Relaxed surfaces of TiO2 (Pbcn)

Miller indices refer to the conventional cell with roughly a = 4.6 Å, b = 5.5 Å, c = 4.9 Å. A slab's termination, or an adsorbate's site, needn't be the most stable one. Unless it was free, the lattice is the bulk crystal's, which may come from another functional.

A (010) slab with H2O added as an adsorbate (2 H, 33 O and 16 Ti atoms), relaxed in r2SCAN+U with the first 16 atoms held:
51
Lattice="4.5492 4.911 0 -4.5492 4.911 0 0 0 24.423" pbc="T T F"
O -1.16 2.646 6.059
O -3.401 4.728 6.059
O 1.148 4.728 6.059
O -1.16 7.558 6.059
Ti -2.282 6.142 6.627
Ti 2.269 6.143 6.627
Ti -0.006 3.687 7.093
Ti -0.007 8.597 7.093
O 1.045 2.128 7.603
O -1.057 5.246 7.602
O 3.493 5.246 7.603
O 1.045 7.039 7.602
O -1.062 2.828 8.827
O -3.499 4.547 8.828
O 1.05 4.547 8.827
O -1.062 7.739 8.826
Ti -0.005 1.231 9.217
Ti -0.009 6.138 9.208
Ti -2.273 3.695 9.962
Ti 2.272 3.683 9.966
O 1.225 2.071 10.334
O -1.24 5.306 10.318
O 3.31 5.305 10.334
O 1.226 6.979 10.329
O -1.242 2.839 11.585
O -3.327 4.535 11.597
O 1.223 4.514 11.601
O -1.232 7.777 11.592
Ti 2.226 6.133 11.922
Ti -2.272 6.172 11.963
Ti -0.045 3.67 12.735
Ti 0.041 8.595 12.732
O -1.062 5.283 13.034
O 1.038 2.068 13.129
O 3.486 5.303 13.123
O 1.034 6.992 13.053
O -1.064 2.805 14.335
O 1.024 4.566 14.318
O -1.125 7.728 14.276
O -3.54 4.548 14.405
Ti -0.076 1.093 14.691
Ti -0.044 6.162 14.783
Ti 2.265 3.717 15.286
Ti -2.153 3.599 15.554
O -1.241 5.249 15.781
O 1.031 7.144 15.824
O 3.317 5.097 15.873
O 1.056 2.333 16.023
H 0.318 2.628 16.628
O -1.314 2.97 17.132
H -1.712 2.149 17.446

A (010) slab with H2O added as an adsorbate (2 H, 33 O and 16 Ti atoms), relaxed in r2SCAN+U with the first 16 atoms held:
51
Lattice="4.5492 4.911 0 -4.5492 4.911 0 0 0 24.423" pbc="T T F"
O -1.16 2.646 6.059
O -3.401 4.728 6.059
O 1.148 4.728 6.059
O -1.16 7.558 6.059
Ti -2.282 6.142 6.627
Ti 2.269 6.143 6.627
Ti -0.006 3.687 7.093
Ti -0.007 8.597 7.093
O 1.045 2.128 7.603
O -1.057 5.246 7.602
O 3.493 5.246 7.603
O 1.045 7.039 7.602
O -1.062 2.828 8.827
O -3.499 4.547 8.828
O 1.05 4.547 8.827
O -1.062 7.739 8.826
Ti -0.006 1.232 9.218
Ti -0.006 6.141 9.216
Ti -2.282 3.685 9.96
Ti 2.273 3.689 9.959
O 1.226 2.073 10.332
O -1.241 5.303 10.325
O 3.313 5.304 10.334
O 1.226 6.979 10.329
O -1.239 2.84 11.588
O -3.325 4.529 11.599
O 1.226 4.521 11.592
O -1.234 7.769 11.592
Ti 2.264 6.139 11.962
Ti -2.279 6.152 11.954
Ti -0.015 3.684 12.705
Ti 0.007 8.599 12.721
O 1.039 2.074 13.109
O -1.065 5.281 13.058
O 3.499 5.294 13.114
O 1.039 6.996 13.069
O -1.079 2.793 14.328
O 1.033 4.569 14.3
O -1.089 7.716 14.296
O -3.503 4.556 14.4
Ti 0.012 1.189 14.792
Ti -0.039 6.139 14.79
Ti 2.255 3.694 15.285
Ti -2.229 3.627 15.42
O -1.181 5.152 15.832
O 1.066 7.126 15.839
O 1.104 2.309 15.9
O 3.353 5.123 15.886
H -0.365 2.79 17.07
H -1.596 1.857 17.17
O -1.337 2.795 17.201

A (010) slab with NH3 added as an adsorbate (3 H, 1 N, 32 O and 16 Ti atoms), relaxed in r2SCAN+U with the first 16 atoms held:
52
Lattice="4.5492 4.911 0 -4.5492 4.911 0 0 0 24.423" pbc="T T F"
O -1.16 2.646 6.059
O -3.401 4.728 6.059
O 1.148 4.728 6.059
O -1.16 7.558 6.059
Ti -2.282 6.142 6.627
Ti 2.269 6.143 6.627
Ti -0.006 3.687 7.093
Ti -0.007 8.597 7.093
O 1.045 2.128 7.603
O -1.057 5.246 7.602
O 3.493 5.246 7.603
O 1.045 7.039 7.602
O -1.062 2.828 8.827
O -3.499 4.547 8.828
O 1.05 4.547 8.827
O -1.062 7.739 8.826
Ti -0.008 1.235 9.211
Ti -0.007 6.14 9.211
Ti -2.283 3.694 9.964
Ti 2.27 3.683 9.965
O 1.228 2.07 10.315
O -1.238 5.304 10.33
O 3.308 5.307 10.323
O 1.228 6.98 10.336
O -1.229 2.872 11.612
O -3.337 4.503 11.593
O 1.232 4.539 11.601
O -1.242 7.744 11.59
Ti 2.281 6.173 11.928
Ti -2.301 6.118 11.95
Ti 0.017 3.749 12.745
Ti -0.015 8.522 12.733
O 1.04 2.106 13.025
O 3.49 5.273 13.046
O -1.062 5.317 13.113
O 1.061 6.969 13.125
O -1.024 2.827 14.33
O -3.498 4.541 14.266
O -1.033 7.725 14.42
O 0.982 4.565 14.459
Ti -0.061 1.197 14.605
Ti -0.042 6.153 14.884
Ti -2.315 3.652 15.29
Ti 2.321 3.81 15.525
O 1.247 2.017 15.771
O 3.451 5.273 15.775
O -1.318 5.141 15.915
O 1.15 7.183 15.908
H -2.613 6.284 16.064
N 2.184 3.737 17.426
H 1.581 3.111 17.94
H 2.587 4.449 18.02

A (010) slab with NH3 added as an adsorbate (3 H, 1 N, 32 O and 16 Ti atoms), relaxed in r2SCAN+U with the first 16 atoms held:
52
Lattice="4.5492 4.911 0 -4.5492 4.911 0 0 0 24.423" pbc="T T F"
O -1.16 2.646 6.059
O -3.401 4.728 6.059
O 1.148 4.728 6.059
O -1.16 7.558 6.059
Ti -2.282 6.142 6.627
Ti 2.269 6.143 6.627
Ti -0.006 3.687 7.093
Ti -0.007 8.597 7.093
O 1.045 2.128 7.603
O -1.057 5.246 7.602
O 3.493 5.246 7.603
O 1.045 7.039 7.602
O -1.062 2.828 8.827
O -3.499 4.547 8.828
O 1.05 4.547 8.827
O -1.062 7.739 8.826
Ti -0.005 1.226 9.218
Ti -0.009 6.151 9.217
Ti -2.273 3.688 9.964
Ti 2.255 3.688 9.961
O 1.228 2.063 10.34
O 3.305 5.299 10.324
O 1.223 6.995 10.324
O -1.227 5.302 10.353
O -1.215 2.825 11.584
O 1.185 4.547 11.556
O -3.352 4.552 11.582
O -1.199 7.739 11.578
Ti 2.262 6.156 11.941
Ti -2.277 6.119 11.963
Ti 0.053 3.629 12.725
Ti -0.077 8.673 12.7
O 3.377 5.239 13.049
O 1.218 2.201 13.077
O 1.102 7.105 13.123
O -1.281 5.047 13.218
O 1.029 4.732 14.24
O -0.939 7.765 14.344
O -0.84 2.744 14.413
O -3.613 4.841 14.419
Ti -1.957 4.121 14.944
Ti 0.343 6.464 14.865
Ti 2.271 3.814 15.188
Ti 0.068 1.274 15.308
O 1.408 7.527 15.793
O -1.006 5.313 15.866
O 3.165 5.203 15.991
O 1.247 2.603 16.055
N -3.674 5.283 17.24
H -3.751 4.268 17.266
H -2.713 5.572 17.397
H 0.289 0.756 17.971

A (010) slab with NH3 added as an adsorbate (3 H, 1 N, 32 O and 16 Ti atoms), relaxed in r2SCAN+U with the first 16 atoms held:
52
Lattice="4.5492 4.911 0 -4.5492 4.911 0 0 0 24.423" pbc="T T F"
O -1.16 2.646 6.059
O -3.401 4.728 6.059
O 1.148 4.728 6.059
O -1.16 7.558 6.059
Ti -2.282 6.142 6.627
Ti 2.269 6.143 6.627
Ti -0.006 3.687 7.093
Ti -0.007 8.597 7.093
O 1.045 2.128 7.603
O -1.057 5.246 7.602
O 3.493 5.246 7.603
O 1.045 7.039 7.602
O -1.062 2.828 8.827
O -3.499 4.547 8.828
O 1.05 4.547 8.827
O -1.062 7.739 8.826
Ti -0.007 1.234 9.217
Ti -0.005 6.142 9.217
Ti -2.286 3.687 9.958
Ti 2.27 3.687 9.96
O 1.228 2.072 10.325
O -1.236 5.302 10.332
O 3.31 5.305 10.328
O 1.225 6.982 10.334
O -1.235 2.855 11.593
O -3.327 4.517 11.589
O 1.228 4.534 11.593
O -1.236 7.753 11.596
Ti -2.28 6.133 11.956
Ti 2.273 6.145 11.962
Ti -0.003 3.693 12.706
Ti -0.017 8.596 12.717
O 1.056 2.097 13.059
O -1.05 5.298 13.11
O 3.494 5.285 13.067
O 1.042 6.991 13.117
O -1.036 2.806 14.302
O -3.471 4.572 14.28
O 1.063 4.591 14.358
O -1.053 7.729 14.394
Ti 0.041 1.241 14.783
Ti -0.015 6.193 14.811
Ti -2.264 3.691 15.272
Ti 2.238 3.758 15.415
O 1.185 2.197 15.828
O 3.486 5.156 15.843
O -1.131 5.078 15.903
O 1.177 7.186 15.89
H 0.403 4.533 17.198
N 1.399 4.382 17.376
H 1.814 5.259 17.666
H 1.495 3.682 18.1

A (010) slab (32 O and 16 Ti atoms), relaxed in r2SCAN+U with the first 16 atoms held:
48
Lattice="4.5492 4.911 0 -4.5492 4.911 0 0 0 24.423" pbc="T T F"
O -1.16 2.646 6.059
O -3.401 4.728 6.059
O 1.148 4.728 6.059
O -1.16 7.558 6.059
Ti -2.282 6.142 6.627
Ti 2.269 6.143 6.627
Ti -0.006 3.687 7.093
Ti -0.007 8.597 7.093
O 1.045 2.128 7.603
O -1.057 5.246 7.602
O 3.493 5.246 7.603
O 1.045 7.039 7.602
O -1.062 2.828 8.827
O -3.499 4.547 8.828
O 1.05 4.547 8.827
O -1.062 7.739 8.826
Ti -0.006 1.232 9.218
Ti -0.006 6.142 9.218
Ti -2.281 3.687 9.958
Ti 2.269 3.687 9.957
O 1.225 2.072 10.332
O -1.237 5.302 10.332
O 3.312 5.302 10.332
O 1.225 6.983 10.332
O -1.237 2.847 11.591
O -3.324 4.527 11.59
O 1.225 4.527 11.591
O -1.237 7.758 11.59
Ti -2.28 6.143 11.965
Ti 2.269 6.143 11.965
Ti -0.006 3.687 12.704
Ti -0.006 8.599 12.704
O 1.05 2.092 13.095
O -1.062 5.283 13.095
O 3.487 5.283 13.095
O 1.05 7.003 13.095
O -1.056 2.791 14.321
O -3.504 4.585 14.32
O 1.045 4.585 14.321
O -1.057 7.702 14.321
Ti -0.005 1.233 14.83
Ti -0.005 6.144 14.829
Ti -2.28 3.688 15.296
Ti 2.27 3.688 15.296
O 1.148 2.273 15.864
O -1.159 5.102 15.864
O 3.39 5.103 15.864
O 1.148 7.184 15.864
